Relaxed structures: P21/m MoTe2(001) on Fm-3m Cu(110)

2 cells of MoTe2(001) on 5 of Cu(110), with [010] along [001]; the film is strained by +2.1% and −0.3% in the plane and −1.3% along its normal. The learned potential PET-MAD placed the film on the substrate, for up to three pairs of terminations. DFT then relaxed up to 6 Å on each side of the interface, with the rest of the substrate held and the rest of the film rigid, and the same atoms of each slab alone.

The interface (50 Cu, 8 Mo and 16 Te atoms), relaxed in r2SCAN+rVV10:
74
Lattice="0 3.5694 0 -12.6197 0 0 0 0 38.4" pbc="T T F"
Cu -11.354 1.783 7.227
Cu -8.83 1.783 7.227
Cu -6.306 1.783 7.227
Cu -3.782 1.783 7.227
Cu -1.258 1.783 7.227
Cu -12.616 3.568 8.362
Cu -10.092 3.568 8.362
Cu -7.568 3.568 8.362
Cu -5.044 3.568 8.362
Cu -2.52 3.568 8.362
Cu -11.353 1.785 9.659
Cu -8.829 1.785 9.659
Cu -6.305 1.785 9.659
Cu -3.781 1.785 9.659
Cu -1.257 1.785 9.659
Cu -12.618 0 10.894
Cu -10.094 0 10.894
Cu -7.57 0 10.894
Cu -5.046 0 10.894
Cu -2.523 0 10.894
Cu -11.358 1.785 12.133
Cu -8.834 1.785 12.133
Cu -6.31 1.785 12.133
Cu -3.786 1.785 12.133
Cu -1.262 1.785 12.133
Cu -10.097 0 13.408
Cu -7.578 0 13.405
Cu -5.051 0 13.393
Cu -2.526 0 13.399
Cu 0 0 13.387
Cu -11.365 1.785 14.634
Cu -6.321 1.785 14.642
Cu -3.792 1.785 14.628
Cu -1.259 1.785 14.626
Cu -8.839 1.785 14.651
Cu -10.108 0 15.921
Cu -7.578 0 15.926
Cu -5.06 0 15.889
Cu -2.523 0 15.897
Cu -0.01 0 15.886
Cu -3.802 1.785 17.121
Cu -1.294 1.785 17.147
Cu -11.35 1.785 17.151
Cu -8.831 1.785 17.172
Cu -6.322 1.785 17.169
Cu -5.034 0 18.349
Cu -2.576 0 18.346
Cu -0.002 0 18.322
Cu -10.078 0 18.382
Cu -7.595 0 18.423
Te -6.256 1.785 20.18
Te -12.574 1.785 20.296
Te -9.437 0 20.873
Te -3.085 0 20.864
Mo -6.946 0 22.169
Mo -0.634 0 22.242
Mo -10.954 1.785 22.412
Mo -4.659 1.785 22.35
Te -8.427 1.785 23.734
Te -2.163 1.785 23.757
Te -5.301 0 24.283
Te -11.591 0 24.351
Te -8.789 0.002 27.272
Te -2.479 0.002 27.272
Te -11.983 1.785 27.887
Te -5.673 1.785 27.887
Mo -8.149 1.783 29.208
Mo -1.839 1.783 29.208
Mo -10.426 3.563 29.409
Mo -4.116 3.563 29.409
Te -6.603 3.562 30.768
Te -0.293 3.562 30.768
Te -9.785 1.78 31.347
Te -3.475 1.78 31.347

The strained slab of P21/m MoTe2(001) alone (8 Mo and 16 Te atoms), relaxed in r2SCAN+rVV10:
24
Lattice="0 3.5694 0 -12.6197 0 0 0 0 24" pbc="T T F"
Te -6.407 1.781 6.5
Te -0.094 1.781 6.499
Te -9.531 3.567 7.091
Te -3.221 3.566 7.092
Mo -7.038 3.566 8.424
Mo -0.725 3.566 8.423
Mo -11.081 1.782 8.658
Mo -4.774 1.781 8.658
Te -8.584 1.78 9.961
Te -2.275 1.781 9.958
Te -11.724 3.566 10.583
Te -5.418 3.565 10.584
Te -8.996 0.003 13.375
Te -2.686 0.003 13.375
Te -12.19 1.787 13.991
Te -5.88 1.787 13.991
Mo -8.356 1.785 15.312
Mo -2.046 1.785 15.312
Mo -10.633 3.564 15.512
Mo -4.323 3.564 15.512
Te -6.809 3.564 16.871
Te -0.5 3.564 16.871
Te -9.992 1.781 17.45
Te -3.682 1.781 17.45

The interface (50 Cu, 8 Mo and 16 Te atoms), relaxed in r2SCAN+rVV10:
74
Lattice="0 3.5694 0 -12.6197 0 0 0 0 38.4" pbc="T T F"
Cu -11.354 1.783 7.219
Cu -8.83 1.783 7.219
Cu -6.306 1.783 7.219
Cu -3.782 1.783 7.219
Cu -1.258 1.783 7.219
Cu -12.616 3.568 8.354
Cu -10.092 3.568 8.354
Cu -7.568 3.568 8.354
Cu -5.044 3.568 8.354
Cu -2.52 3.568 8.354
Cu -11.353 1.785 9.651
Cu -8.829 1.785 9.651
Cu -6.305 1.785 9.651
Cu -3.781 1.785 9.651
Cu -1.257 1.785 9.651
Cu -12.618 0 10.886
Cu -10.094 0 10.886
Cu -7.57 0 10.886
Cu -5.046 0 10.886
Cu -2.523 0 10.886
Cu -11.358 1.785 12.125
Cu -8.834 1.785 12.125
Cu -6.31 1.785 12.125
Cu -3.786 1.785 12.125
Cu -1.262 1.785 12.125
Cu -10.094 3.569 13.385
Cu -7.568 3.569 13.398
Cu -5.049 3.569 13.401
Cu -2.526 3.569 13.38
Cu 0 3.569 13.392
Cu -11.356 1.784 14.621
Cu -8.827 1.784 14.635
Cu -6.309 1.784 14.643
Cu -3.783 1.784 14.627
Cu -1.268 1.784 14.619
Cu -10.089 3.568 15.882
Cu -7.571 3.568 15.919
Cu -5.042 3.568 15.914
Cu -2.52 3.568 15.879
Cu -0.006 3.568 15.89
Cu -11.349 1.783 17.115
Cu -3.8 1.782 17.145
Cu -1.237 1.782 17.141
Cu -8.829 1.783 17.163
Cu -6.32 1.783 17.165
Cu -12.575 3.567 18.34
Cu -10.117 3.567 18.343
Cu -2.529 3.566 18.317
Cu -7.557 3.568 18.417
Cu -5.073 3.567 18.375
Te -8.89 1.776 20.176
Te -2.571 1.776 20.293
Te -12.065 3.56 20.859
Te -5.713 3.56 20.866
Mo -8.202 3.56 22.167
Mo -1.895 3.56 22.242
Mo -10.49 1.775 22.34
Mo -4.197 1.775 22.401
Te -6.719 1.775 23.731
Te -0.364 1.775 23.755
Te -9.86 3.559 24.275
Te -3.576 3.559 24.343
Te -7.139 3.564 27.257
Te -0.829 3.564 27.257
Te -10.266 1.773 27.875
Te -3.956 1.773 27.875
Mo -7.782 1.776 29.19
Mo -1.472 1.776 29.19
Mo -11.816 3.558 29.399
Mo -5.506 3.558 29.399
Te -9.331 3.559 30.749
Te -3.021 3.559 30.749
Te -12.462 1.775 31.336
Te -6.152 1.775 31.336

The strained slab of P21/m MoTe2(001) alone (8 Mo and 16 Te atoms), relaxed in r2SCAN+rVV10:
24
Lattice="0 3.5694 0 -12.6197 0 0 0 0 24" pbc="T T F"
Te -8.953 1.766 6.502
Te -2.644 1.765 6.502
Te -12.153 3.549 7.088
Te -5.843 3.549 7.087
Mo -2.023 3.55 8.43
Mo -8.332 3.55 8.43
Mo -10.599 1.762 8.648
Mo -4.29 1.762 8.648
Te -6.781 1.763 9.962
Te -0.471 1.763 9.961
Te -9.981 3.546 10.578
Te -3.672 3.546 10.578
Te -7.23 3.553 13.374
Te -0.92 3.553 13.374
Te -10.357 1.761 13.992
Te -4.047 1.761 13.992
Mo -7.873 1.764 15.307
Mo -1.563 1.764 15.307
Mo -11.908 3.546 15.515
Mo -5.598 3.546 15.515
Te -9.422 3.547 16.865
Te -3.112 3.547 16.865
Te -12.553 1.763 17.453
Te -6.243 1.763 17.453
